Relaxed structures: F-43m BAs(110) on R-3c Ga2O3(01-12)

3 cells of BAs(110) on 2 of Ga2O3(01-12), with [001] along [2-1-10]; the film is strained by +4.9% and +4.3% in the plane and −1.0% along its normal. The learned potential PET-MAD placed the film on the substrate, for up to three pairs of terminations. DFT then relaxed up to 6 Å on each side of the interface, with the rest of the substrate held and the rest of the film rigid, and the same atoms of each slab alone.

The strained slab of F-43m BAs(110) alone (42 As and 42 B atoms), relaxed in r2SCAN+rVV10:
84
Lattice="4.9855 0 0 0 10.6395 0 0 0 35.84" pbc="T T F"
As 4.62 0.74 6.99
As 4.62 4.286 6.99
As 4.62 7.833 6.99
B 0.617 2.513 7.495
B 0.617 6.06 7.496
B 0.617 9.606 7.495
B 3.378 0.739 8.723
As 2.203 2.513 8.717
B 3.378 4.286 8.723
As 2.203 6.059 8.717
B 3.378 7.832 8.723
As 2.203 9.606 8.717
As 4.631 0.739 10.392
B 0.866 2.512 10.396
As 4.631 4.285 10.392
B 0.866 6.059 10.396
As 4.631 7.832 10.392
B 0.866 9.605 10.396
B 3.371 0.737 12.066
As 2.14 2.511 12.066
B 3.371 4.284 12.066
As 2.14 6.057 12.066
B 3.371 7.83 12.066
As 2.14 9.604 12.066
As 4.633 0.737 13.738
B 0.878 2.51 13.739
As 4.633 4.284 13.738
B 0.878 6.057 13.739
As 4.633 7.83 13.738
B 0.878 9.603 13.739
B 3.371 0.737 15.411
As 2.14 2.511 15.411
B 3.371 4.284 15.411
As 2.14 6.057 15.411
B 3.371 7.83 15.411
As 2.14 9.604 15.411
As 4.633 0.737 17.084
B 0.878 2.51 17.084
As 4.633 4.284 17.084
B 0.878 6.057 17.084
As 4.633 7.83 17.084
B 0.878 9.603 17.084
B 3.371 0.737 18.757
As 2.14 2.511 18.756
B 3.371 4.284 18.757
As 2.14 6.057 18.756
B 3.371 7.83 18.757
As 2.14 9.604 18.756
As 4.633 0.737 20.429
B 0.878 2.51 20.429
As 4.633 4.284 20.429
B 0.878 6.057 20.429
As 4.633 7.83 20.429
B 0.878 9.603 20.429
B 3.371 0.737 22.102
As 2.14 2.511 22.102
B 3.371 4.284 22.102
As 2.14 6.057 22.102
B 3.371 7.83 22.102
As 2.14 9.604 22.102
As 4.633 0.737 23.774
B 0.878 2.51 23.774
As 4.633 4.284 23.774
B 0.878 6.057 23.774
As 4.633 7.83 23.774
B 0.878 9.603 23.774
B 3.359 0.739 25.446
As 2.131 2.514 25.444
B 3.359 4.285 25.446
As 2.131 6.061 25.444
B 3.359 7.832 25.446
As 2.131 9.607 25.444
As 4.692 0.739 27.132
B 0.879 2.51 27.124
As 4.692 4.285 27.132
B 0.879 6.056 27.124
As 4.692 7.832 27.132
B 0.879 9.603 27.124
B 3.121 0.739 28.364
B 3.121 4.285 28.364
B 3.121 7.831 28.364
As 2.135 2.509 28.843
As 2.135 6.056 28.843
As 2.135 9.602 28.843
